Relaxed point defects in MgIn2Te4 (I-4)

Each is one defect in a periodic cell, named by the atoms that it adds and removes. Nearby atoms may have rearranged, and its site needn't be the most stable one. Unless it was free, the lattice is the bulk crystal's, which may come from another functional.

One Mg vacancy (In18Mg8Te36, net moment 2 μB), relaxed in r2SCAN:
62
Lattice="0 0 12.5759 9.5183 9.5183 -18.8638 -9.5183 9.5183 18.8638" pbc="T T T"
Te 7.821 10.982 -14.293
Mg 6.343 6.347 -12.526
In 6.49 9.581 -9.311
Te 4.715 7.842 -7.97
Te 4.634 14.159 -7.959
Mg 3.203 9.527 -6.298
Te 4.925 10.994 -4.622
In 3.207 6.396 -3.137
In 3.212 12.673 -3.143
Te 1.482 4.711 -1.704
Te 4.949 8.069 -1.685
Te 1.526 10.962 -1.666
Te 1.297 17.277 -1.545
In 3.12 3.174 0.009
In 3.253 9.532 0.04
Mg 0.006 12.652 0.005
In 3.119 15.811 0.009
Te 1.247 1.495 1.253
Te 4.61 4.849 1.709
Te 1.729 7.83 1.694
Te 1.736 14.066 1.728
Te 4.721 11.223 1.753
In -0.013 3.199 3.106
In 0.013 15.838 3.106
In 0 9.518 3.152
Te 1.714 4.854 4.611
Te -1.695 7.803 4.617
Te 1.695 11.233 4.617
Te -1.714 14.183 4.611
In 0 0 6.276
Mg -3.149 3.161 6.292
In 0.015 6.331 6.306
In -0.015 12.706 6.306
Mg 3.149 15.876 6.292
Te 1.441 1.693 8.001
Te -1.477 4.642 8.013
Te 1.483 8.068 7.967
Te -1.483 10.969 7.967
Te 1.477 14.395 8.013
Te -1.441 17.344 8.001
In -3.212 6.363 9.432
In -3.207 12.641 9.439
Te -1.526 8.075 10.91
Te -4.949 10.968 10.891
Te -1.482 14.325 10.872
Te -1.297 1.76 11.031
In -3.119 3.226 12.584
Mg -0.006 6.385 12.581
In -3.253 9.505 12.616
Mg -6.343 12.689 12.625
In -3.12 15.862 12.585
Te -1.247 17.542 13.829
Te -1.736 4.971 14.304
Te -4.721 7.814 14.328
Te -1.729 11.207 14.27
Te -4.61 14.188 14.285
In -6.49 9.455 15.841
Te -4.634 4.878 17.193
Te -4.715 11.194 17.182
Mg -3.203 9.509 18.854
Te -4.925 8.042 20.529
Te -7.821 8.055 23.434
